Relaxed point defects in Zr2TaC3 (I4/mmm)

Each is one defect in a periodic cell, named by the atoms that it adds and removes. Nearby atoms may have rearranged, and its site needn't be the most stable one. Unless it was free, the lattice is the bulk crystal's, which may come from another functional.

Ge in place of one C atom (C26GeTa9Zr18), relaxed in r2SCAN:
54
Lattice="-4.9064 -4.9064 -6.9181 -4.9064 4.9064 -6.9181 4.9064 4.9064 -6.9181" pbc="T T T"
Zr -4.906 1.633 -16.129
Zr -1.639 1.639 -16.132
C -3.261 3.261 -16.082
Zr -1.633 4.906 -16.129
C -4.906 1.61 -13.836
C -1.613 1.613 -13.836
Ta -3.137 3.137 -13.836
C -1.61 4.906 -13.836
C -6.537 0 -11.598
C -3.276 0 -11.598
C 0 0 -11.617
C -3.261 3.261 -11.59
C 0 3.276 -11.598
C 0 6.537 -11.598
Zr -4.906 1.633 -11.543
Zr -1.639 1.639 -11.54
Zr -1.633 4.906 -11.543
Zr 0 0 -9.377
Zr -3.267 -3.267 -9.214
C -4.906 -1.63 -9.156
C -1.646 -1.646 -9.164
Zr -3.273 0 -9.211
C -4.906 1.63 -9.156
C -1.646 1.646 -9.164
C 1.646 1.646 -9.164
Zr -3.267 3.267 -9.214
Zr 0 3.273 -9.211
Zr 3.267 3.267 -9.214
C -1.63 4.906 -9.156
C 1.63 4.906 -9.156
C -3.294 -3.294 -6.918
Ta -1.769 -1.769 -6.918
Ta -4.906 -1.615 -6.918
C -3.297 0 -6.918
Ge 0 0 -6.918
Ta -4.906 1.615 -6.918
Ta -1.769 1.769 -6.918
Ta 1.769 1.769 -6.918
C -3.294 3.294 -6.918
C 0 3.297 -6.918
C 3.294 3.294 -6.918
Ta -1.615 4.906 -6.918
Ta 1.615 4.906 -6.918
C -1.646 -1.646 -4.672
C -1.646 1.646 -4.672
C 1.646 1.646 -4.672
Zr -3.267 -3.267 -4.622
Zr -3.273 0 -4.625
Zr -3.267 3.267 -4.622
Zr 0 3.273 -4.625
Zr 3.267 3.267 -4.622
Zr 0 0 -4.459
C 0 0 -2.219
Ta 0 0 0
